Relaxed structures: Fm-3m NaBr(100) on P4/nmm BaHI(001)

5 cells of NaBr(100) on 4 of BaHI(001), with [031] along [100]; the film is strained by +1.2% and +1.2% in the plane and −0.2% along its normal. The learned potential PET-MAD placed the film on the substrate, for up to three pairs of terminations. DFT then relaxed up to 6 Å on each side of the interface, with the rest of the substrate held and the rest of the film rigid, and the same atoms of each slab alone.

The interface (24 Ba, 35 Br, 24 H, 24 I and 35 Na atoms), relaxed in r2SCAN+rVV10:
142
Lattice="9.4294 0 0 0 9.4294 0 0 0 56" pbc="T T F"
I 2.357 0 7.131
I 7.072 0 7.131
I 2.357 4.715 7.131
I 7.072 4.715 7.131
Ba 0 2.358 8.542
Ba 4.714 2.358 8.542
Ba 0 7.073 8.542
Ba 4.714 7.073 8.542
H 0 -0.001 9.841
H 4.715 -0.001 9.841
H 2.351 2.355 9.841
H 7.066 2.355 9.841
H 0 4.714 9.841
H 4.715 4.714 9.841
H 2.351 7.069 9.841
H 7.066 7.069 9.841
Ba 2.353 0.002 11.166
Ba 7.067 0.002 11.166
Ba 2.353 4.716 11.166
Ba 7.067 4.716 11.166
I 0 2.357 12.435
I 4.715 2.357 12.435
I 0 7.072 12.435
I 4.715 7.072 12.435
I 2.357 0 14.877
I 7.072 0 14.877
I 2.357 4.715 14.877
I 7.072 4.715 14.877
Ba 0 2.357 16.174
Ba 4.715 2.357 16.174
Ba 0 7.072 16.174
Ba 4.715 7.072 16.174
H 0 0 17.506
H 4.715 0 17.506
H 2.357 2.357 17.506
H 7.072 2.357 17.506
H 0 4.715 17.506
H 4.715 4.715 17.506
H 2.357 7.072 17.506
H 7.072 7.072 17.506
Ba 2.357 0 18.838
Ba 7.072 0 18.838
Ba 2.357 4.715 18.838
Ba 7.072 4.715 18.838
I 0 2.357 20.135
I 4.715 2.357 20.135
I 0 7.072 20.135
I 4.715 7.072 20.135
I 2.357 0 22.577
I 7.072 0 22.577
I 2.357 4.715 22.577
I 7.072 4.715 22.577
Ba 0.004 2.336 23.867
Ba 4.694 2.355 23.868
Ba 0.022 7.076 23.871
Ba 4.712 7.095 23.872
H 4.699 0.027 25.189
H 2.335 2.342 25.189
H 7.051 2.349 25.153
H 0.01 4.691 25.153
H 4.705 4.736 25.152
H 2.38 7.089 25.189
H 7.096 7.083 25.152
H 0.017 9.41 25.189
Ba 7.073 4.715 26.416
Ba 7.074 0.002 26.467
Ba 2.357 4.715 26.467
Ba 2.359 0.004 26.602
I 9.357 2.318 27.808
I 4.676 2.433 27.804
I 0.042 7.001 27.796
I 4.788 7.114 27.791
Br 2.411 0.04 30.743
Na 9.054 1.051 31.19
Br 6.266 1.905 31.236
Na 3.421 2.836 31.192
Br 0.571 3.9 31.228
Br 4.274 5.627 31.25
Na 1.417 6.688 31.2
Br 7.993 7.631 31.244
Na 5.202 8.476 31.205
Na 7.137 4.767 31.369
Na 2.417 0.053 34.108
Br 9.063 1.001 34.119
Na 6.213 1.919 34.139
Br 3.366 2.836 34.12
Na 0.557 3.846 34.136
Na 4.286 5.688 34.144
Br 1.472 6.696 34.122
Na 8.056 7.619 34.142
Br 5.203 8.537 34.124
Br 7.138 4.767 34.198
Br 2.42 0.053 37.076
Na 9.021 0.996 37.076
Br 6.192 1.939 37.076
Na 3.363 2.882 37.076
Br 0.534 3.825 37.076
Na 7.135 4.768 37.076
Br 4.306 5.711 37.076
Na 1.477 6.654 37.076
Br 8.078 7.597 37.076
Na 5.249 8.54 37.076
Na 2.42 0.053 40.013
Br 9.021 0.996 40.013
Na 6.192 1.939 40.013
Br 3.363 2.882 40.013
Na 0.534 3.825 40.013
Br 7.135 4.768 40.013
Na 4.306 5.711 40.013
Br 1.477 6.654 40.013
Na 8.078 7.597 40.013
Br 5.249 8.54 40.013
Br 2.42 0.053 42.951
Na 9.021 0.996 42.951
Br 6.192 1.939 42.951
Na 3.363 2.882 42.951
Br 0.534 3.825 42.951
Na 7.135 4.768 42.951
Br 4.306 5.711 42.951
Na 1.477 6.654 42.951
Br 8.078 7.597 42.951
Na 5.249 8.54 42.951
Na 2.433 0.057 45.909
Br 9.022 0.993 45.874
Na 6.205 1.942 45.909
Br 3.364 2.878 45.874
Na 0.547 3.828 45.909
Br 7.136 4.764 45.874
Na 4.319 5.714 45.909
Br 1.478 6.65 45.874
Na 8.09 7.6 45.909
Br 5.25 8.536 45.874
Na 9.027 0.993 48.761
Na 3.369 2.879 48.761
Na 7.141 4.765 48.761
Na 1.484 6.651 48.761
Na 5.255 8.537 48.761
Br 2.424 0.047 48.886
Br 6.196 1.933 48.886
Br 0.539 3.819 48.886
Br 4.31 5.705 48.886
Br 8.082 7.591 48.886

The strained slab of Fm-3m NaBr(100) alone (35 Br and 35 Na atoms), relaxed in r2SCAN+rVV10:
70
Lattice="9.4294 0 0 0 9.4294 0 0 0 32" pbc="T T F"
Br 2.433 0.063 7.133
Br 6.202 1.949 7.129
Br 0.546 3.834 7.129
Br 4.316 5.722 7.13
Br 8.088 7.608 7.131
Na 9.037 1.009 7.255
Na 3.376 2.895 7.255
Na 7.145 4.778 7.254
Na 1.49 6.67 7.255
Na 5.263 8.55 7.267
Na 2.428 0.065 10.1
Br 9.025 1.009 10.136
Na 6.198 1.951 10.094
Br 3.369 2.893 10.137
Na 0.541 3.834 10.099
Br 7.138 4.779 10.137
Na 4.311 5.724 10.1
Br 1.48 6.666 10.137
Na 8.086 7.61 10.095
Br 5.254 8.549 10.136
Br 2.422 0.067 13.061
Na 9.023 1.01 13.061
Br 6.194 1.953 13.061
Na 3.365 2.896 13.061
Br 0.536 3.839 13.061
Na 7.137 4.782 13.061
Br 4.308 5.725 13.061
Na 1.479 6.668 13.061
Br 8.079 7.611 13.061
Na 5.251 8.553 13.061
Na 2.422 0.067 15.998
Br 9.023 1.01 15.998
Na 6.194 1.953 15.998
Br 3.365 2.896 15.998
Na 0.536 3.839 15.998
Br 7.137 4.782 15.998
Na 4.308 5.725 15.998
Br 1.479 6.668 15.998
Na 8.079 7.611 15.998
Br 5.251 8.553 15.998
Br 2.422 0.067 18.936
Na 9.023 1.01 18.936
Br 6.194 1.953 18.936
Na 3.365 2.896 18.936
Br 0.536 3.839 18.936
Na 7.137 4.782 18.936
Br 4.308 5.725 18.936
Na 1.479 6.668 18.936
Br 8.079 7.611 18.936
Na 5.251 8.553 18.936
Na 2.434 0.07 21.894
Br 9.024 1.006 21.859
Na 6.206 1.956 21.894
Br 3.366 2.892 21.859
Na 0.549 3.842 21.894
Br 7.138 4.778 21.859
Na 4.32 5.728 21.894
Br 1.48 6.664 21.859
Na 8.092 7.614 21.894
Br 5.252 8.55 21.859
Na 9.029 1.007 24.746
Na 3.371 2.893 24.746
Na 7.143 4.779 24.746
Na 1.485 6.664 24.746
Na 5.257 8.55 24.746
Br 2.426 0.061 24.871
Br 6.198 1.947 24.871
Br 0.54 3.833 24.871
Br 4.312 5.718 24.871
Br 8.084 7.604 24.871
